Relaxed structures from a DFT study of CH3 adsorbed on bare Ru(0001)

They can include metastable forms and reference structures, such as a clean host or a free molecule. Learned potentials proposed many of the starting structures, and made any amorphous part.

A slab (CH3Ru64), relaxed in r2SCAN+rVV10 with the first 32 atoms held:
68
Lattice="10.788 0 0 -5.394 9.3427 0 0 0 23" pbc="T T F"
Ru 0 1.557 5
Ru 2.697 1.557 5
Ru 5.394 1.557 5
Ru 8.091 1.557 5
Ru -1.349 3.893 5
Ru 1.349 3.893 5
Ru 4.045 3.893 5
Ru 6.743 3.893 5
Ru -2.697 6.229 5
Ru 0 6.229 5
Ru 2.697 6.229 5
Ru 5.394 6.229 5
Ru -4.045 8.564 5
Ru -1.349 8.564 5
Ru 1.349 8.564 5
Ru 4.045 8.564 5
Ru 1.349 0.779 7.126
Ru 4.045 0.779 7.126
Ru 6.743 0.779 7.126
Ru 9.44 0.779 7.126
Ru 0 3.114 7.126
Ru 2.697 3.114 7.126
Ru 5.394 3.114 7.126
Ru 8.091 3.114 7.126
Ru -1.349 5.45 7.126
Ru 1.349 5.45 7.126
Ru 4.045 5.45 7.126
Ru 6.743 5.45 7.126
Ru -2.697 7.786 7.126
Ru 0 7.786 7.126
Ru 2.697 7.786 7.126
Ru 5.394 7.786 7.126
Ru 0.013 1.554 9.248
Ru 2.704 1.554 9.249
Ru 5.405 1.552 9.245
Ru 8.1 1.552 9.246
Ru 1.358 3.888 9.243
Ru 6.752 3.886 9.245
Ru -2.685 6.225 9.249
Ru 0.01 6.223 9.243
Ru 2.706 6.223 9.243
Ru 5.4 6.225 9.248
Ru -4.037 8.559 9.221
Ru -1.339 8.556 9.249
Ru 4.055 8.555 9.248
Ru -1.338 3.888 9.25
Ru 4.054 3.888 9.251
Ru 1.358 8.558 9.25
Ru 1.354 0.776 11.337
Ru 4.081 0.794 11.288
Ru 6.747 0.769 11.295
Ru 9.419 0.79 11.287
Ru 0.005 3.115 11.292
Ru 2.703 3.116 11.293
Ru 5.396 3.113 11.295
Ru 8.102 3.115 11.295
Ru -1.34 5.445 11.292
Ru 1.352 5.448 11.297
Ru 4.048 5.444 11.293
Ru 6.747 5.412 11.288
Ru -2.692 7.783 11.336
Ru 0.009 7.781 11.292
Ru 2.7 7.782 11.292
Ru 5.399 7.783 11.337
C -4.031 8.556 12.993
H 1.358 0.247 13.421
H -3.144 8.044 13.438
H 5.86 8.044 13.422

A slab (CH3Ru64), relaxed in r2SCAN+rVV10 with the first 32 atoms held:
68
Lattice="10.788 0 0 -5.394 9.3427 0 0 0 23" pbc="T T F"
Ru 0 1.557 5
Ru 2.697 1.557 5
Ru 5.394 1.557 5
Ru 8.091 1.557 5
Ru -1.349 3.893 5
Ru 1.349 3.893 5
Ru 4.045 3.893 5
Ru 6.743 3.893 5
Ru -2.697 6.229 5
Ru 0 6.229 5
Ru 2.697 6.229 5
Ru 5.394 6.229 5
Ru -4.045 8.564 5
Ru -1.349 8.564 5
Ru 1.349 8.564 5
Ru 4.045 8.564 5
Ru 1.349 0.779 7.126
Ru 4.045 0.779 7.126
Ru 6.743 0.779 7.126
Ru 9.44 0.779 7.126
Ru 0 3.114 7.126
Ru 2.697 3.114 7.126
Ru 5.394 3.114 7.126
Ru 8.091 3.114 7.126
Ru -1.349 5.45 7.126
Ru 1.349 5.45 7.126
Ru 4.045 5.45 7.126
Ru 6.743 5.45 7.126
Ru -2.697 7.786 7.126
Ru 0 7.786 7.126
Ru 2.697 7.786 7.126
Ru 5.394 7.786 7.126
Ru 2.712 1.549 9.245
Ru 0.005 1.551 9.248
Ru 5.399 1.554 9.247
Ru 8.106 1.553 9.247
Ru -1.348 3.892 9.239
Ru 1.357 3.892 9.248
Ru 4.062 3.893 9.241
Ru 0.011 6.218 9.247
Ru 2.707 6.219 9.247
Ru 5.4 6.225 9.25
Ru -4.037 8.55 9.242
Ru -1.343 8.561 9.247
Ru 1.358 8.559 9.243
Ru 4.059 8.561 9.247
Ru 6.753 3.883 9.252
Ru -2.684 6.225 9.252
Ru 1.355 0.798 11.321
Ru 4.082 0.757 11.293
Ru 6.747 0.777 11.294
Ru 9.414 0.754 11.295
Ru 0.026 3.1 11.323
Ru 2.683 3.099 11.32
Ru 5.41 3.112 11.294
Ru 8.086 3.111 11.295
Ru 6.749 5.446 11.298
Ru -1.349 5.456 11.295
Ru 1.357 5.485 11.295
Ru 4.056 5.456 11.294
Ru -2.687 7.774 11.294
Ru 0.004 7.783 11.294
Ru 2.701 7.784 11.294
Ru 5.394 7.773 11.294
C 1.348 2.337 13.014
H 1.35 1.308 13.444
H 2.241 2.849 13.443
H 0.46 2.851 13.45

A slab (CH3Ru64), relaxed in rev-vdW-DF2 with the first 32 atoms held:
68
Lattice="10.8452 0 0 -5.4226 9.3922 0 0 0 23.1219" pbc="T T F"
Ru 0 1.565 5.027
Ru 2.711 1.565 5.027
Ru 5.423 1.565 5.027
Ru 8.134 1.565 5.027
Ru -1.356 3.914 5.027
Ru 1.356 3.914 5.027
Ru 4.066 3.914 5.027
Ru 6.779 3.914 5.027
Ru -2.711 6.262 5.027
Ru 0 6.262 5.027
Ru 2.711 6.262 5.027
Ru 5.423 6.262 5.027
Ru -4.066 8.609 5.027
Ru -1.356 8.609 5.027
Ru 1.356 8.609 5.027
Ru 4.066 8.609 5.027
Ru 1.356 0.783 7.164
Ru 4.066 0.783 7.164
Ru 6.779 0.783 7.164
Ru 9.49 0.783 7.164
Ru 0 3.131 7.164
Ru 2.711 3.131 7.164
Ru 5.423 3.131 7.164
Ru 8.134 3.131 7.164
Ru -1.356 5.479 7.164
Ru 1.356 5.479 7.164
Ru 4.066 5.479 7.164
Ru 6.779 5.479 7.164
Ru -2.711 7.827 7.164
Ru 0 7.827 7.164
Ru 2.711 7.827 7.164
Ru 5.423 7.827 7.164
Ru 0.002 1.56 9.296
Ru 2.725 1.558 9.293
Ru 5.425 1.563 9.294
Ru 8.147 1.562 9.294
Ru -1.357 3.914 9.287
Ru 1.362 3.914 9.295
Ru 4.082 3.914 9.29
Ru 6.786 3.905 9.3
Ru -2.7 6.259 9.3
Ru 0.009 6.252 9.294
Ru 2.719 6.253 9.294
Ru 5.426 6.259 9.298
Ru -4.06 8.597 9.29
Ru -1.352 8.609 9.294
Ru 1.363 8.605 9.292
Ru 4.079 8.608 9.294
Ru 1.361 0.802 11.381
Ru 4.102 0.762 11.355
Ru 6.781 0.782 11.355
Ru 9.461 0.759 11.356
Ru 0.021 3.119 11.383
Ru 2.697 3.117 11.381
Ru 5.435 3.129 11.355
Ru 8.129 3.129 11.356
Ru -1.357 5.485 11.355
Ru 1.362 5.515 11.356
Ru 4.075 5.485 11.356
Ru 6.783 5.476 11.359
Ru -2.704 7.817 11.355
Ru 0.002 7.825 11.355
Ru 2.713 7.826 11.355
Ru 5.422 7.817 11.356
C 1.352 2.35 13.07
H 1.352 1.315 13.508
H 0.456 2.868 13.509
H 2.248 2.867 13.508

A slab (CH3Ru64), relaxed in vdW-DF2 with the first 32 atoms held:
68
Lattice="11.1785 0 0 -5.5893 9.6809 0 0 0 23.8326" pbc="T T F"
Ru 0 1.613 5.181
Ru 2.795 1.613 5.181
Ru 5.589 1.613 5.181
Ru 8.384 1.613 5.181
Ru -1.398 4.034 5.181
Ru 1.398 4.034 5.181
Ru 4.191 4.034 5.181
Ru 6.987 4.034 5.181
Ru -2.795 6.455 5.181
Ru 0 6.455 5.181
Ru 2.795 6.455 5.181
Ru 5.589 6.455 5.181
Ru -4.191 8.874 5.181
Ru -1.398 8.874 5.181
Ru 1.398 8.874 5.181
Ru 4.191 8.874 5.181
Ru 1.398 0.807 7.384
Ru 4.191 0.807 7.384
Ru 6.987 0.807 7.384
Ru 9.782 0.807 7.384
Ru 0 3.227 7.384
Ru 2.795 3.227 7.384
Ru 5.589 3.227 7.384
Ru 8.384 3.227 7.384
Ru -1.398 5.647 7.384
Ru 1.398 5.647 7.384
Ru 4.191 5.647 7.384
Ru 6.987 5.647 7.384
Ru -2.795 8.068 7.384
Ru 0 8.068 7.384
Ru 2.795 8.068 7.384
Ru 5.589 8.068 7.384
Ru 0.002 1.608 9.583
Ru 2.807 1.606 9.581
Ru 5.592 1.612 9.578
Ru 8.396 1.611 9.578
Ru -1.398 4.034 9.576
Ru 1.403 4.035 9.583
Ru 4.205 4.034 9.58
Ru 6.994 4.025 9.585
Ru 0.008 6.445 9.578
Ru 2.802 6.446 9.578
Ru -2.783 6.452 9.586
Ru 5.592 6.452 9.583
Ru -4.186 8.863 9.58
Ru -1.394 8.873 9.578
Ru 1.404 8.87 9.576
Ru 4.203 8.872 9.578
Ru 1.402 0.827 11.723
Ru 4.23 0.785 11.699
Ru 6.989 0.806 11.7
Ru 9.75 0.782 11.7
Ru 0.023 3.214 11.729
Ru 2.779 3.213 11.724
Ru 5.602 3.226 11.702
Ru 8.378 3.225 11.702
Ru 6.991 5.645 11.705
Ru -1.397 5.654 11.702
Ru 1.403 5.687 11.7
Ru 4.201 5.654 11.703
Ru -2.787 8.057 11.702
Ru 0.002 8.066 11.7
Ru 2.796 8.067 11.701
Ru 5.588 8.057 11.703
C 1.387 2.425 13.568
H 1.391 1.401 13.976
H 0.502 2.936 13.984
H 2.275 2.938 13.976

A slab (CH3Ru64), relaxed in RPBE with the first 32 atoms held:
68
Lattice="10.939 0 0 -5.4695 9.4735 0 0 0 23.322" pbc="T T F"
Ru 0 1.579 5.07
Ru 2.735 1.579 5.07
Ru 5.47 1.579 5.07
Ru 8.204 1.579 5.07
Ru -1.368 3.947 5.07
Ru 1.368 3.947 5.07
Ru 4.102 3.947 5.07
Ru 6.837 3.947 5.07
Ru -2.735 6.316 5.07
Ru 0 6.316 5.07
Ru 2.735 6.316 5.07
Ru 5.469 6.316 5.07
Ru -4.102 8.684 5.07
Ru -1.368 8.684 5.07
Ru 1.368 8.684 5.07
Ru 4.102 8.684 5.07
Ru 1.368 0.79 7.226
Ru 4.102 0.79 7.226
Ru 6.837 0.79 7.226
Ru 9.572 0.79 7.226
Ru 0 3.158 7.226
Ru 2.735 3.158 7.226
Ru 5.469 3.158 7.226
Ru 8.204 3.158 7.226
Ru -1.368 5.526 7.226
Ru 1.368 5.526 7.226
Ru 4.102 5.526 7.226
Ru 6.837 5.526 7.226
Ru -2.735 7.895 7.226
Ru 0 7.895 7.226
Ru 2.735 7.895 7.226
Ru 5.47 7.895 7.226
Ru 0.003 1.573 9.378
Ru 2.748 1.571 9.375
Ru 5.473 1.577 9.375
Ru 8.217 1.576 9.375
Ru -1.367 3.947 9.369
Ru 1.374 3.948 9.377
Ru 4.116 3.948 9.373
Ru 6.845 3.938 9.381
Ru -2.723 6.313 9.381
Ru 0.009 6.306 9.375
Ru 2.743 6.307 9.375
Ru 5.474 6.313 9.379
Ru -4.095 8.672 9.373
Ru -1.363 8.682 9.375
Ru 1.375 8.68 9.372
Ru 4.114 8.682 9.375
Ru 4.138 0.769 11.447
Ru 6.84 0.789 11.449
Ru 9.543 0.765 11.449
Ru 5.484 3.156 11.449
Ru 8.197 3.156 11.45
Ru -1.369 5.534 11.45
Ru 4.112 5.534 11.45
Ru 1.374 5.563 11.449
Ru -2.726 7.883 11.449
Ru 0.002 7.892 11.449
Ru 2.737 7.894 11.449
Ru 5.468 7.883 11.45
Ru 1.372 0.813 11.476
Ru 0.026 3.143 11.479
Ru 2.717 3.142 11.476
Ru 6.842 5.523 11.452
C 1.364 2.371 13.21
H 1.363 1.34 13.643
H 0.47 2.886 13.645
H 2.256 2.887 13.644
